Relaxed structures: Ge3Bi2Te6

Shear strain was applied to Ge3Bi2Te6 between [1-100] and [0001]. The strain is the decrease of the right angle between them, in hundredths of a radian. Indices refer to the conventional cell of the ordered crystal (R-3m). Only the atoms relaxed in the strained cells.

Ge3Bi2Te6 (R-3m), relaxed in rev-vdW-DF2 (VASP):
{"group": "R-3m", "cell": {"a": 4.31, "c": 62.475}, "sites": [["Bi", "6c", 0, 0, 0.4485], ["Ge", "3a", 0, 0, 0], ["Ge", "6c", 0, 0, 0.2787], ["Te", "6c", 0, 0, 0.0811], ["Te", "6c", 0, 0, 0.1895], ["Te", "6c", 0, 0, 0.3604]]}

Ge3Bi2Te6 (R-3m), relaxed in LDA (SIESTA):
{"group": "R-3m", "cell": {"a": 4.268, "c": 61.212}, "sites": [["Bi", "6c", 0, 0, 0.4493], ["Ge", "3a", 0, 0, 0], ["Ge", "6c", 0, 0, 0.2783], ["Te", "6c", 0, 0, 0.0818], ["Te", "6c", 0, 0, 0.1882], ["Te", "6c", 0, 0, 0.3607]]}

Ge3Bi2Te6 (R-3m), +1.8% shear strain between [1-100] and [0001], relaxed in r2SCAN+rVV10 (VASP):
{"group": "C2/m", "cell": {"a": 7.42, "b": 4.284, "c": 21.069, "beta": 95.71}, "sites": [["Bi", "4i", 0.0654, 0.5, 0.6585], ["Ge", "2a", 0, 0, 0], ["Ge", "4i", 0.2149, 0.5, 0.1616], ["Te", "4i", 0.0714, 0, 0.2398], ["Te", "4i", 0.1428, 0.5, 0.92], ["Te", "4i", 0.2074, 0, 0.5743]]}

Ge3Bi2Te6 (R-3m), +1.8% shear strain between [1-100] and [0001], relaxed in rev-vdW-DF2 (VASP):
{"group": "C2/m", "cell": {"a": 7.465, "b": 4.31, "c": 20.929, "beta": 95.8}, "sites": [["Bi", "4i", 0.0615, 0.5, 0.6547], ["Ge", "2a", 0, 0, 0], ["Ge", "4i", 0.2164, 0.5, 0.1637], ["Te", "4i", 0.0744, 0, 0.2432], ["Te", "4i", 0.1418, 0.5, 0.9188], ["Te", "4i", 0.2025, 0, 0.569]]}

Ge3Bi2Te6 (R-3m), +1.8% shear strain between [1-100] and [0001], relaxed in LDA (SIESTA):
{"group": "C2/m", "cell": {"a": 7.392, "b": 4.268, "c": 20.507, "beta": 95.87}, "sites": [["Bi", "4i", 0.0578, 0.5, 0.6525], ["Ge", "2a", 0, 0, 0], ["Ge", "4i", 0.2183, 0.5, 0.1648], ["Te", "4i", 0.0768, 0, 0.245], ["Te", "4i", 0.141, 0.5, 0.9181], ["Te", "4i", 0.1981, 0, 0.5651]]}

Ge3Bi2Te6 (R-3m), +3.6% shear strain between [1-100] and [0001], relaxed in r2SCAN+rVV10 (VASP):
{"group": "C2/m", "cell": {"a": 7.421, "b": 4.284, "c": 21.027, "beta": 94.69}, "sites": [["Bi", "4i", 0.0843, 0.5, 0.6593], ["Ge", "2a", 0, 0, 0], ["Ge", "4i", 0.2054, 0.5, 0.1612], ["Te", "4i", 0.059, 0, 0.2392], ["Te", "4i", 0.147, 0.5, 0.9202], ["Te", "4i", 0.2295, 0, 0.5752]]}

Ge3Bi2Te6 (R-3m), +3.6% shear strain between [1-100] and [0001], relaxed in rev-vdW-DF2 (VASP):
{"group": "C2/m", "cell": {"a": 7.466, "b": 4.31, "c": 20.887, "beta": 94.78}, "sites": [["Bi", "4i", 0.0785, 0.5, 0.6559], ["Ge", "2a", 0, 0, 0], ["Ge", "4i", 0.2086, 0.5, 0.1631], ["Te", "4i", 0.0633, 0, 0.2423], ["Te", "4i", 0.1455, 0.5, 0.9191], ["Te", "4i", 0.2227, 0, 0.5704]]}

Ge3Bi2Te6 (R-3m), +3.6% shear strain between [1-100] and [0001], relaxed in LDA (SIESTA):
{"group": "C2/m", "cell": {"a": 7.393, "b": 4.268, "c": 20.466, "beta": 94.85}, "sites": [["Bi", "4i", 0.0727, 0.5, 0.6539], ["Ge", "2a", 0, 0, 0], ["Ge", "4i", 0.2114, 0.5, 0.1641], ["Te", "4i", 0.0672, 0, 0.244], ["Te", "4i", 0.1442, 0.5, 0.9185], ["Te", "4i", 0.216, 0, 0.5667]]}

Ge3Bi2Te6 (R-3m), +5.4% shear strain between [1-100] and [0001], relaxed in r2SCAN+rVV10 (VASP):
{"group": "C2/m", "cell": {"a": 7.423, "b": 4.284, "c": 20.987, "beta": 93.67}, "sites": [["Bi", "4i", 0.1074, 0.5, 0.66], ["Ge", "2a", 0, 0, 0], ["Ge", "4i", 0.1944, 0.5, 0.1609], ["Te", "4i", 0.0436, 0, 0.2387], ["Te", "4i", 0.1521, 0.5, 0.9204], ["Te", "4i", 0.2436, 0.5, 0.4241]]}

Ge3Bi2Te6 (R-3m), +5.4% shear strain between [1-100] and [0001], relaxed in rev-vdW-DF2 (VASP):
{"group": "C2/m", "cell": {"a": 7.468, "b": 4.31, "c": 20.847, "beta": 93.75}, "sites": [["Bi", "4i", 0.103, 0.5, 0.6572], ["Ge", "2a", 0, 0, 0], ["Ge", "4i", 0.1968, 0.5, 0.1626], ["Te", "4i", 0.0472, 0, 0.2414], ["Te", "4i", 0.1508, 0.5, 0.9194], ["Te", "4i", 0.2491, 0.5, 0.4282]]}

Ge3Bi2Te6 (R-3m), +5.4% shear strain between [1-100] and [0001], relaxed in LDA (SIESTA):
{"group": "C2/m", "cell": {"a": 7.394, "b": 4.268, "c": 20.426, "beta": 93.83}, "sites": [["Bi", "4i", 0.0995, 0.5, 0.6558], ["Ge", "2a", 0, 0, 0], ["Ge", "4i", 0.1985, 0.5, 0.1633], ["Te", "4i", 0.0496, 0, 0.2427], ["Te", "4i", 0.15, 0.5, 0.919], ["Te", "4i", 0.2468, 0, 0.5688]]}
